Relaxed surfaces of CaZr3O (Cmcm)

Miller indices refer to the conventional cell with roughly a = 3.3 Å, b = 16.2 Å, c = 8.3 Å. A slab's termination, or an adsorbate's site, needn't be the most stable one. Unless it was free, the lattice is the bulk crystal's, which may come from another functional.

A (010) slab (12 Ca, 12 O and 36 Zr atoms, net moment 8 μB), relaxed in r2SCAN:
60
Lattice="3.3579 0 0 0 24.929 0 0 0 31.9697" pbc="T T F"
Ca 0 18.697 7.86
Ca 1.679 14.804 8.28
Ca 1.679 22.59 8.28
Zr 1.679 3.506 10.371
Zr 1.679 8.958 10.371
Zr 1.679 0.491 10.483
Zr 1.679 11.974 10.483
Zr 1.679 17.232 10.654
Zr 1.679 20.161 10.654
Zr 0 6.232 10.844
Zr 0 14.579 11.172
Zr 0 22.815 11.172
O 0 4.156 11.714
O 0 8.309 11.714
O 0 12.473 11.885
O 0 24.921 11.885
O 0 16.627 12.034
O 0 20.767 12.034
Zr 0 2.098 12.574
Zr 0 10.367 12.574
Zr 0 18.697 12.863
Zr 1.679 4.773 13.067
Zr 1.679 7.692 13.067
Zr 1.679 13.023 13.306
Zr 1.679 24.371 13.306
Zr 1.679 16.023 13.392
Zr 1.679 21.37 13.392
Ca 1.679 2.123 15.641
Ca 1.679 10.342 15.641
Ca 1.679 18.697 15.908
Ca 0 6.232 16.061
Ca 0 14.587 16.328
Ca 0 22.806 16.328
Zr 0 3.559 18.578
Zr 0 8.906 18.578
Zr 0 0.558 18.664
Zr 0 11.906 18.664
Zr 0 17.238 18.903
Zr 0 20.156 18.903
Zr 1.679 6.232 19.107
Zr 1.679 14.562 19.396
Zr 1.679 22.831 19.396
O 1.679 4.162 19.936
O 1.679 8.302 19.936
O 1.679 0.008 20.085
O 1.679 12.456 20.085
O 1.679 16.62 20.256
O 1.679 20.773 20.256
Zr 1.679 2.114 20.798
Zr 1.679 10.35 20.798
Zr 1.679 18.697 21.126
Zr 0 4.768 21.315
Zr 0 7.697 21.315
Zr 0 12.955 21.486
Zr 0 24.438 21.486
Zr 0 15.971 21.599
Zr 0 21.423 21.599
Ca 0 2.339 23.69
Ca 0 10.125 23.69
Ca 1.679 6.232 24.11
